Relaxed point defects in V3GaN (Cmcm)

Each is one defect in a periodic cell, named by the atoms that it adds and removes. Nearby atoms may have rearranged, and its site needn't be the most stable one. Unless it was free, the lattice is the bulk crystal's, which may come from another functional.

One N vacancy (Ga16N15V48), relaxed in PBEsol:
79
Lattice="5.8507 0 -7.8217 -5.8507 0 -7.8217 0 10.1198 0" pbc="T T T"
V 0 3.783 -15.304
V 0 0.243 -13.893
Ga -1.438 2.437 -13.7
Ga 1.438 2.437 -13.7
Ga 0 7.547 -13.699
V 0 3.81 -12.081
V -1.47 8.825 -12.039
V 1.47 8.825 -12.039
N 0 10.096 -11.828
N -1.463 5.073 -11.745
N 1.463 5.073 -11.745
V -1.443 1.245 -11.459
V 1.443 1.245 -11.459
V -2.934 6.329 -11.386
V 0 6.349 -11.415
V 2.934 6.329 -11.386
Ga -2.877 2.597 -9.804
Ga 0 2.601 -9.814
Ga 2.877 2.597 -9.804
V -4.384 4.676 -9.769
V 4.384 4.676 -9.769
V -1.456 4.755 -9.78
V 1.456 4.755 -9.78
Ga -1.461 7.655 -9.761
Ga 1.461 7.655 -9.761
V -2.913 9.786 -9.772
V 0 9.79 -9.807
V 2.913 9.786 -9.772
V -4.342 1.3 -8.187
V 4.342 1.3 -8.187
V -1.445 1.272 -8.149
V 1.445 1.272 -8.149
V -2.935 6.345 -8.131
V 0 6.339 -8.113
V 2.935 6.345 -8.131
N -2.919 0 -7.822
N 0 0 -7.822
N 2.919 0 -7.822
N -4.391 5.06 -7.822
N -1.469 5.06 -7.822
N 1.469 5.06 -7.822
N 4.391 5.06 -7.822
V -2.935 3.775 -7.512
V 0 3.781 -7.531
V 2.935 3.775 -7.512
V -4.342 8.82 -7.457
V -1.445 8.848 -7.494
V 1.445 8.848 -7.494
V 4.342 8.82 -7.457
V -2.913 0.334 -5.871
V 2.913 0.334 -5.871
Ga -1.461 2.464 -5.882
Ga 1.461 2.464 -5.882
V -4.384 5.444 -5.874
V -1.456 5.365 -5.864
V 1.456 5.365 -5.864
V 4.384 5.444 -5.874
V 0 0.329 -5.837
Ga -2.877 7.523 -5.839
Ga 0 7.519 -5.83
Ga 2.877 7.523 -5.839
V -2.934 3.791 -4.258
V 2.934 3.791 -4.258
V 0 3.771 -4.228
V -1.443 8.875 -4.185
V 1.443 8.875 -4.185
N -2.925 0 -3.911
N 2.925 0 -3.911
N -1.463 5.047 -3.898
N 1.463 5.047 -3.898
N 0 0.024 -3.815
V -1.47 1.294 -3.604
V 1.47 1.294 -3.604
V 0 6.309 -3.562
Ga 0 2.573 -1.944
Ga -1.438 7.683 -1.944
Ga 1.438 7.683 -1.944
V 0 9.877 -1.75
V 0 6.336 -0.339
